Relaxed structures: Cmc21 K2Se3(010) on R-3m NaLuS2(10-14)

1 cell of K2Se3(010) on 2 of NaLuS2(10-14), with [001] along [1-210]; the film is strained by +3.8% and +2.0% in the plane and −1.9% along its normal. The learned potential PET-MAD placed the film on the substrate, for up to three pairs of terminations. DFT then relaxed up to 6 Å on each side of the interface, with the rest of the substrate held and the rest of the film rigid, and the same atoms of each slab alone.

The interface (20 K, 14 Lu, 14 Na, 28 S and 30 Se atoms), relaxed in r2SCAN+rVV10:
106
Lattice="7.7297 0 0 0 7.9165 0 0 0 56" pbc="T T F"
S 1.936 6.633 6.539
S 5.801 6.633 6.539
Na 0.004 4.527 6.656
Na 3.869 4.527 6.656
S 1.935 2.329 6.767
S 5.8 2.329 6.767
Lu 0.002 0.44 6.867
Lu 3.867 0.44 6.867
S 0.001 0.579 9.437
S 3.866 0.579 9.437
Lu 1.933 2.466 9.44
Lu 5.798 2.466 9.44
Na 1.932 6.378 9.42
Na 5.797 6.378 9.42
S 0.001 4.301 9.536
S 3.865 4.301 9.536
S 1.932 2.478 12.134
S 5.797 2.478 12.134
Na 0 0.369 12.223
Na 3.865 0.369 12.223
Lu 0 4.328 12.223
Lu 3.865 4.328 12.223
S 1.932 6.177 12.311
S 5.797 6.177 12.311
S 0 4.365 14.899
S 3.865 4.365 14.899
Na 1.932 2.256 14.987
Na 5.797 2.256 14.987
Lu 1.932 6.214 14.987
Lu 5.797 6.214 14.987
S 0 0.148 15.076
S 3.865 0.148 15.076
S 1.932 6.252 17.664
S 5.797 6.252 17.664
Lu 0 0.185 17.752
Lu 3.865 0.185 17.752
S 1.932 2.034 17.84
S 5.797 2.034 17.84
Na 0 4.143 17.752
Na 3.865 4.143 17.752
S 7.729 0.223 20.404
S 3.865 0.22 20.454
Lu 1.959 2.05 20.537
Lu 5.772 2.051 20.515
S 7.723 3.923 20.482
Na 1.975 6.032 20.504
Na 5.752 6.039 20.585
S 3.871 3.899 20.663
Lu 0.011 4.051 22.997
Na 7.723 7.859 23.103
S 5.854 2.144 23.199
S 1.867 2.163 23.24
S 1.926 5.793 23.307
Lu 3.869 3.998 23.377
S 5.85 5.745 23.57
Na 3.878 7.914 23.574
K 6.733 1.961 26.188
K 1.318 6.093 26.22
Se 3.912 3.912 26.35
Se 3.939 0.165 26.674
Se 2.579 2.071 27.112
Se 6.354 6.017 28.024
Se 7.723 4.108 28.539
Se 0.004 7.87 28.655
K 3.03 5.925 29.121
K 5.071 1.984 29.365
K 1.243 2.001 30.971
K 6.78 5.956 31.193
Se 3.889 4.073 31.806
Se 3.887 7.844 31.809
Se 2.495 5.957 32.328
Se 6.359 1.997 33.089
Se 0.03 0.117 33.608
Se 0.017 3.882 33.616
K 2.914 2.002 34.226
K 5.109 5.959 34.448
K 1.243 5.959 36.051
K 6.78 1.998 36.273
Se 3.889 0.115 36.886
Se 3.887 3.885 36.889
Se 2.495 1.999 37.409
Se 6.359 5.955 38.169
Se 0.03 4.075 38.688
Se 0.017 7.841 38.696
K 2.914 5.96 39.306
K 5.109 2.001 39.528
K 1.243 2.001 41.131
K 6.78 5.956 41.353
Se 3.889 4.073 41.966
Se 3.887 7.844 41.969
Se 2.495 5.957 42.489
Se 6.359 1.997 43.25
Se 0.03 0.117 43.769
Se 0.017 3.882 43.776
K 2.914 2.002 44.387
K 5.109 5.959 44.608
K 1.205 5.963 46.16
K 6.863 1.998 46.393
Se 3.888 0.11 47.102
Se 3.885 3.894 47.093
Se 2.5 2.002 47.607
Se 6.382 5.968 48.37
Se 0.03 4.081 48.868
Se 0.035 7.846 48.885
K 2.692 5.956 49.395
K 5.309 2.002 49.476

The strained slab of Cmc21 K2Se3(010) alone (20 K and 30 Se atoms), relaxed in r2SCAN+rVV10:
50
Lattice="7.7297 0 0 0 7.9165 0 0 0 38.4" pbc="T T F"
K 1.413 5.955 7.532
K 6.564 1.995 7.605
Se 3.894 0.119 8.117
Se 3.896 3.877 8.114
Se 2.491 2 8.582
Se 6.331 5.955 9.416
Se 0.018 4.074 9.916
Se 0.018 7.836 9.919
K 2.991 5.955 10.579
K 5.046 1.997 10.795
K 1.236 1.999 12.38
K 6.773 5.954 12.603
Se 3.882 4.071 13.216
Se 3.88 7.841 13.219
Se 2.488 5.955 13.738
Se 6.352 1.995 14.499
Se 0.023 0.115 15.018
Se 0.01 3.88 15.026
K 2.907 2 15.636
K 5.103 5.957 15.857
K 1.236 5.957 17.461
K 6.773 1.996 17.683
Se 3.882 0.113 18.296
Se 3.88 3.883 18.299
Se 2.488 1.997 18.818
Se 6.352 5.953 19.579
Se 0.023 4.073 20.098
Se 0.01 7.838 20.106
K 2.907 5.958 20.716
K 5.103 1.999 20.937
K 1.236 1.999 22.541
K 6.773 5.954 22.763
Se 3.882 4.071 23.376
Se 3.88 7.841 23.379
Se 2.488 5.955 23.898
Se 6.352 1.995 24.659
Se 0.023 0.115 25.178
Se 0.01 3.88 25.186
K 2.907 2 25.796
K 5.103 5.957 26.018
K 1.198 5.96 27.57
K 6.856 1.995 27.803
Se 3.881 0.108 28.512
Se 3.878 3.892 28.503
Se 2.493 2 29.017
Se 6.375 5.966 29.78
Se 0.023 4.079 30.278
Se 0.028 7.844 30.295
K 2.685 5.954 30.805
K 5.302 1.999 30.886

The interface (20 K, 14 Lu, 14 Na, 28 S and 30 Se atoms), relaxed in r2SCAN+rVV10:
106
Lattice="7.7297 0 0 0 7.9165 0 0 0 57.6" pbc="T T F"
S 1.936 6.633 6.905
S 5.801 6.633 6.905
Na 0.004 4.527 7.021
Na 3.869 4.527 7.021
S 1.935 2.329 7.132
S 5.8 2.329 7.132
Lu 0.002 0.44 7.232
Lu 3.867 0.44 7.232
S 0.001 0.579 9.802
S 3.866 0.579 9.802
Lu 1.933 2.466 9.805
Lu 5.798 2.466 9.805
Na 1.932 6.378 9.786
Na 5.797 6.378 9.786
S 0.001 4.301 9.902
S 3.865 4.301 9.902
S 1.932 2.478 12.5
S 5.797 2.478 12.5
Na 0 0.369 12.588
Na 3.865 0.369 12.588
Lu 0 4.328 12.588
Lu 3.865 4.328 12.588
S 1.932 6.177 12.677
S 5.797 6.177 12.677
S 0 4.365 15.264
S 3.865 4.365 15.264
S 0 0.148 15.441
S 3.865 0.148 15.441
Na 1.932 2.256 15.353
Na 5.797 2.256 15.353
Lu 1.932 6.214 15.353
Lu 5.797 6.214 15.353
S 1.932 6.252 18.029
S 5.797 6.252 18.029
Lu 0 0.185 18.117
Lu 3.865 0.185 18.117
Na 0 4.143 18.117
Na 3.865 4.143 18.117
S 1.932 2.034 18.206
S 5.797 2.034 18.206
S 3.87 0.219 20.812
S 7.725 0.217 20.766
S 0.009 3.931 20.846
Lu 1.952 2.054 20.884
Lu 5.78 2.053 20.901
Na 1.979 6.036 20.945
Na 5.765 6.028 20.891
S 3.865 3.898 21.065
Lu 7.722 4.055 23.372
S 1.805 2.1 23.499
Na 7.719 7.834 23.522
S 5.877 2.15 23.617
S 5.84 5.79 23.689
Lu 3.922 3.977 23.785
Na 3.908 7.872 23.806
S 1.909 5.713 24.003
Se 3.155 2.616 26.262
Se 4.146 0.522 26.791
K 6.995 2.232 26.929
Se 4.556 4.431 26.852
K 1.756 6.196 27.159
K 5.481 6.476 29.181
K 3.257 2.448 29.381
Se 0.422 0.548 29.733
Se 0.405 4.335 29.755
Se 6.769 2.435 30.258
Se 2.85 6.4 31.172
Se 4.242 0.372 31.704
Se 4.254 4.523 31.696
K 7.139 6.408 32.314
K 1.605 2.449 32.535
K 5.468 2.449 34.139
K 3.275 6.404 34.361
Se 0.382 0.375 34.977
Se 0.384 4.521 34.974
Se 6.719 6.405 35.496
Se 2.854 2.445 36.257
Se 4.254 0.565 36.776
Se 4.242 4.33 36.784
K 7.139 2.45 37.394
K 1.605 6.407 37.616
K 5.468 6.407 39.219
K 3.275 2.446 39.441
Se 0.384 0.562 40.054
Se 0.382 4.333 40.057
Se 6.719 2.447 40.577
Se 2.854 6.403 41.337
Se 4.242 0.372 41.864
Se 4.254 4.523 41.856
K 7.139 6.408 42.475
K 1.605 2.449 42.696
K 5.468 2.449 44.299
K 3.275 6.404 44.521
Se 0.382 0.375 45.137
Se 0.384 4.521 45.134
Se 6.719 6.405 45.657
Se 2.866 2.448 46.465
Se 4.242 0.561 47.018
Se 4.234 4.335 47.028
K 7.145 2.449 47.519
K 1.626 6.416 47.637
K 5.759 6.403 49.205
K 3.123 2.446 49.725
Se 0.439 0.521 50.083
Se 0.457 4.383 50.059
Se 6.987 2.463 50.742

The strained slab of Cmc21 K2Se3(010) alone (20 K and 30 Se atoms), relaxed in r2SCAN+rVV10:
50
Lattice="7.7297 0 0 0 7.9165 0 0 0 38.4" pbc="T T F"
Se 3.197 2.441 6.816
Se 4.313 0.496 7.606
Se 4.325 4.373 7.616
K 6.97 2.43 7.86
K 1.884 6.387 8.364
K 5.482 6.397 9.937
K 3.249 2.431 10.05
Se 0.381 0.555 10.617
Se 0.38 4.31 10.614
Se 6.721 2.433 11.132
Se 2.852 6.385 11.968
Se 4.238 0.355 12.487
Se 4.25 4.506 12.479
K 7.135 6.391 13.097
K 1.6 2.431 13.318
K 5.464 2.432 14.922
K 3.271 6.387 15.144
Se 0.378 0.358 15.76
Se 0.38 4.504 15.757
Se 6.715 6.388 16.279
Se 2.849 2.428 17.04
Se 4.25 0.548 17.559
Se 4.238 4.313 17.567
K 7.135 2.433 18.177
K 1.6 6.39 18.398
K 5.464 6.39 20.002
K 3.271 2.429 20.224
Se 0.38 0.545 20.837
Se 0.378 4.316 20.84
Se 6.715 2.43 21.359
Se 2.849 6.386 22.12
Se 4.238 0.355 22.647
Se 4.25 4.506 22.639
K 7.135 6.391 23.257
K 1.6 2.431 23.479
K 5.464 2.432 25.082
K 3.271 6.387 25.304
Se 0.378 0.358 25.92
Se 0.38 4.504 25.917
Se 6.715 6.388 26.44
Se 2.861 2.431 27.248
Se 4.238 0.544 27.801
Se 4.23 4.318 27.811
K 7.141 2.432 28.301
K 1.622 6.399 28.419
K 5.755 6.386 29.988
K 3.119 2.429 30.508
Se 0.453 4.366 30.841
Se 0.435 0.504 30.866
Se 6.983 2.446 31.524
